Relaxed surfaces of V4O9 (C2/m)

Miller indices refer to the conventional cell with roughly a = 11.8 Å, b = 3.6 Å, c = 13.9 Å, beta = 97.8°. A slab's termination, or an adsorbate's site, needn't be the most stable one. Unless it was free, the lattice is the bulk crystal's, which may come from another functional.

A (001) slab (18 O and 8 V atoms, net moment 4 μB), relaxed in r2SCAN with the first 11 atoms held:
26
Lattice="3.6363 0 0 -1.8181 5.9108 0 0 0 26.4603" pbc="T T F"
V 0 4.162 11.003
O 1.818 0.001 11.082
O 0 2.111 11.185
O 1.818 3.796 11.183
O 1.818 1.682 13.117
O 0 4.231 13.104
V 1.818 1.791 14.722
V 0 4.192 14.72
O 1.818 3.753 14.991
O 0 2.133 15.162
O 0 5.879 15.213
O 1.818 0.016 7.04
O 1.818 3.738 7.038
O 0 2.17 7.071
V 1.818 1.744 7.508
V 0 4.167 7.461
O 1.818 1.757 9.142
O 0 4.159 9.11
V 1.818 1.735 11.144
O 0 4.013 17.075
O 1.818 1.861 17.233
O 0 0.275 17.391
V 0 2.265 17.648
V 0 5.72 17.678
O 0 2.418 19.195
O 0 5.566 19.227

A (001) slab (18 O and 8 V atoms, net moment 4 μB), relaxed in r2SCAN:
26
Lattice="3.6363 0 0 -1.8181 5.9108 0 0 0 28.3807" pbc="T T F"
O 1.818 1.733 6.998
V 1.818 1.707 8.554
O 0 5.773 8.85
O 0 2.133 8.971
O 1.818 3.711 9.007
V 0 4.123 9.41
O 0 4.238 11.038
O 1.818 1.493 11.095
V 1.818 1.715 12.661
O 1.818 3.704 12.886
V 0 4.07 13.018
O 0 2.011 13.124
O 1.818 0.002 13.395
O 0 3.987 14.986
O 1.818 1.978 15.257
V 0 5.829 15.363
O 0 0.285 15.495
V 0 2.274 15.72
O 0 2.496 17.286
O 0 5.661 17.343
V 0 5.776 18.97
O 0 0.278 19.373
O 1.818 1.856 19.409
O 0 4.127 19.531
V 0 2.282 19.826
O 0 2.256 21.383
